Relaxed structures from a DFT study of the reaction N (adatom) + As (top layer) → N (top layer) + As (adatom) (an adatom's exchange into the top layer) on clean GaAs(110)

They can include metastable forms and reference structures, such as a clean host or a free molecule. Learned potentials proposed many of the starting structures, and made any amorphous part.

A slab (As30Ga30H12N, net moment 1 μB), relaxed in r2SCAN+rVV10 with the first 24 atoms held:
73
Lattice="11.9806 0 0 0 11.2954 0 0 0 22.5" pbc="T T F"
H 0 0.529 6.033
H 3.994 0.529 6.033
H 7.987 0.529 6.033
H 1.997 3.73 6
H 5.99 3.73 6
H 9.984 3.73 6
H 0 6.176 6.033
H 3.994 6.176 6.033
H 7.987 6.176 6.033
H 1.997 9.378 6
H 5.99 9.378 6
H 9.984 9.378 6
As 0 1.412 7.282
As 3.994 1.412 7.282
As 7.987 1.412 7.282
Ga 1.997 2.824 7.282
Ga 5.99 2.824 7.282
Ga 9.984 2.824 7.282
As 0 7.06 7.282
As 3.994 7.06 7.282
As 7.987 7.06 7.282
Ga 1.997 8.472 7.282
Ga 5.99 8.472 7.282
Ga 9.984 8.472 7.282
Ga 3.992 5.563 9.229
Ga 8.002 5.559 9.235
Ga 11.969 5.561 9.237
Ga 7.989 11.232 9.245
Ga 11.978 11.233 9.247
As 9.985 4.141 9.295
As 1.998 4.153 9.297
As 5.99 4.156 9.294
As 1.989 9.823 9.28
As 5.997 9.823 9.278
As 9.983 9.819 9.295
Ga 3.993 11.234 9.274
As 3.991 7.008 11.203
Ga 6.033 8.349 11.195
Ga 1.955 8.358 11.205
As 0.003 1.322 11.281
As 3.996 1.301 11.347
As 7.983 1.322 11.278
Ga 2 2.735 11.276
Ga 5.987 2.738 11.269
Ga 9.983 2.737 11.28
As 8.024 6.949 11.253
As 11.943 6.954 11.256
Ga 9.982 8.432 11.289
As 2.014 4.261 13.197
As 5.961 4.258 13.196
As 6.047 9.733 13.184
As 1.956 9.751 13.194
As 9.979 4.154 13.286
Ga 8.004 5.605 13.337
Ga 11.954 5.609 13.338
Ga 3.989 5.693 13.267
As 9.986 9.889 13.307
Ga 4.015 11.05 13.317
Ga 0.046 11.283 13.368
Ga 7.942 11.278 13.36
Ga 1.98 7.979 14.815
Ga 6.007 7.97 14.816
Ga 9.982 8.013 14.831
Ga 9.965 2.333 14.904
Ga 2.193 2.627 14.946
Ga 5.743 2.606 14.924
As 0.168 1.233 15.51
As 7.781 1.229 15.498
N 3.968 2.251 15.498
As 3.992 6.805 15.473
As 8.002 6.793 15.501
As 11.965 6.799 15.5
As 3.927 0.361 15.676

A slab (As30Ga30H12N, net moment 1 μB), relaxed in r2SCAN+rVV10 with the first 24 atoms held:
73
Lattice="11.9806 0 0 0 11.2954 0 0 0 22.5" pbc="T T F"
H 0 0.529 6.033
H 3.994 0.529 6.033
H 7.987 0.529 6.033
H 1.997 3.73 6
H 5.99 3.73 6
H 9.984 3.73 6
H 0 6.176 6.033
H 3.994 6.176 6.033
H 7.987 6.176 6.033
H 1.997 9.378 6
H 5.99 9.378 6
H 9.984 9.378 6
As 0 1.412 7.282
As 3.994 1.412 7.282
As 7.987 1.412 7.282
Ga 1.997 2.824 7.282
Ga 5.99 2.824 7.282
Ga 9.984 2.824 7.282
As 0 7.06 7.282
As 3.994 7.06 7.282
As 7.987 7.06 7.282
Ga 1.997 8.472 7.282
Ga 5.99 8.472 7.282
Ga 9.984 8.472 7.282
Ga 0.004 5.57 9.234
Ga 3.999 5.577 9.249
Ga 7.983 5.574 9.243
Ga 0.002 11.213 9.238
Ga 7.979 11.221 9.241
As 2.001 4.165 9.283
As 5.991 4.157 9.299
As 9.983 4.166 9.287
As 2.004 9.805 9.297
As 5.986 9.803 9.3
As 9.977 9.814 9.285
Ga 3.994 11.226 9.251
Ga 1.989 2.733 11.236
Ga 9.979 2.739 11.248
As 0.002 6.985 11.237
Ga 9.981 8.384 11.242
As 3.986 1.322 11.282
As 7.986 1.314 11.268
As 11.975 1.318 11.254
Ga 5.986 2.735 11.273
As 4.004 6.94 11.297
As 7.986 6.962 11.269
Ga 2.016 8.386 11.272
Ga 5.985 8.388 11.28
As 1.959 4.193 13.191
As 9.991 4.176 13.24
As 10.007 9.801 13.239
As 5.999 4.15 13.288
Ga 7.984 5.592 13.335
Ga 11.967 5.629 13.289
As 2.011 9.834 13.26
As 5.981 9.841 13.268
Ga 0.009 11.243 13.308
Ga 8.015 11.212 13.313
Ga 3.988 0.004 13.392
Ga 3.981 5.568 13.385
Ga 10.055 2.329 14.777
Ga 2 7.992 14.817
Ga 5.991 7.993 14.816
Ga 9.987 7.978 14.816
Ga 6.254 2.335 14.854
Ga 1.74 2.626 14.994
As 8.155 1.081 15.497
As 11.975 1.1 15.493
As 0.006 6.786 15.469
As 3.994 6.81 15.511
As 7.988 6.8 15.488
As 4.298 1.131 15.627
N 3.29 2.582 15.983

A slab (As30Ga30H12N, net moment 1 μB), relaxed in r2SCAN+rVV10 with the first 24 atoms held:
73
Lattice="11.9806 0 0 0 11.2954 0 0 0 22.5" pbc="T T F"
H 0 0.529 6.033
H 3.994 0.529 6.033
H 7.987 0.529 6.033
H 1.997 3.73 6
H 5.99 3.73 6
H 9.984 3.73 6
H 0 6.176 6.033
H 3.994 6.176 6.033
H 7.987 6.176 6.033
H 1.997 9.378 6
H 5.99 9.378 6
H 9.984 9.378 6
As 0 1.412 7.282
As 3.994 1.412 7.282
As 7.987 1.412 7.282
Ga 1.997 2.824 7.282
Ga 5.99 2.824 7.282
Ga 9.984 2.824 7.282
As 0 7.06 7.282
As 3.994 7.06 7.282
As 7.987 7.06 7.282
Ga 1.997 8.472 7.282
Ga 5.99 8.472 7.282
Ga 9.984 8.472 7.282
Ga 3.997 5.581 9.247
Ga 11.973 5.575 9.234
Ga 0.002 11.204 9.214
Ga 4.002 11.217 9.245
Ga 7.984 11.221 9.248
As 1.999 4.174 9.283
As 5.99 4.162 9.306
As 9.976 4.171 9.277
Ga 7.986 5.587 9.259
As 2.005 9.806 9.289
As 5.996 9.793 9.305
As 9.975 9.803 9.301
As 0.009 1.311 11.199
Ga 1.992 2.75 11.241
Ga 10.009 2.739 11.224
As 11.969 6.985 11.244
As 3.987 1.312 11.271
As 7.997 1.337 11.263
Ga 5.984 2.735 11.281
As 7.998 6.929 11.329
As 3.987 6.956 11.286
Ga 1.988 8.388 11.26
Ga 5.999 8.364 11.28
Ga 9.976 8.412 11.3
As 10.037 4.095 13.241
As 1.979 4.176 13.249
Ga 0.02 0.033 13.315
As 5.978 4.119 13.32
Ga 11.965 5.598 13.275
As 1.961 9.816 13.263
As 6.005 9.831 13.254
As 10.009 9.88 13.311
Ga 3.969 11.196 13.313
Ga 8 11.285 13.332
Ga 8.026 5.51 13.409
Ga 3.996 5.572 13.351
Ga 1.811 2.204 14.639
N 0.138 1.387 14.657
Ga 1.992 7.971 14.818
Ga 5.998 7.992 14.815
Ga 9.988 7.994 14.825
Ga 5.705 2.279 14.878
Ga 10.61 2.417 14.954
As 3.733 1.063 15.496
As 3.999 6.806 15.491
As 7.995 6.806 15.507
As 11.973 6.771 15.456
As 7.573 0.896 15.594
As 8.961 2.558 16.647
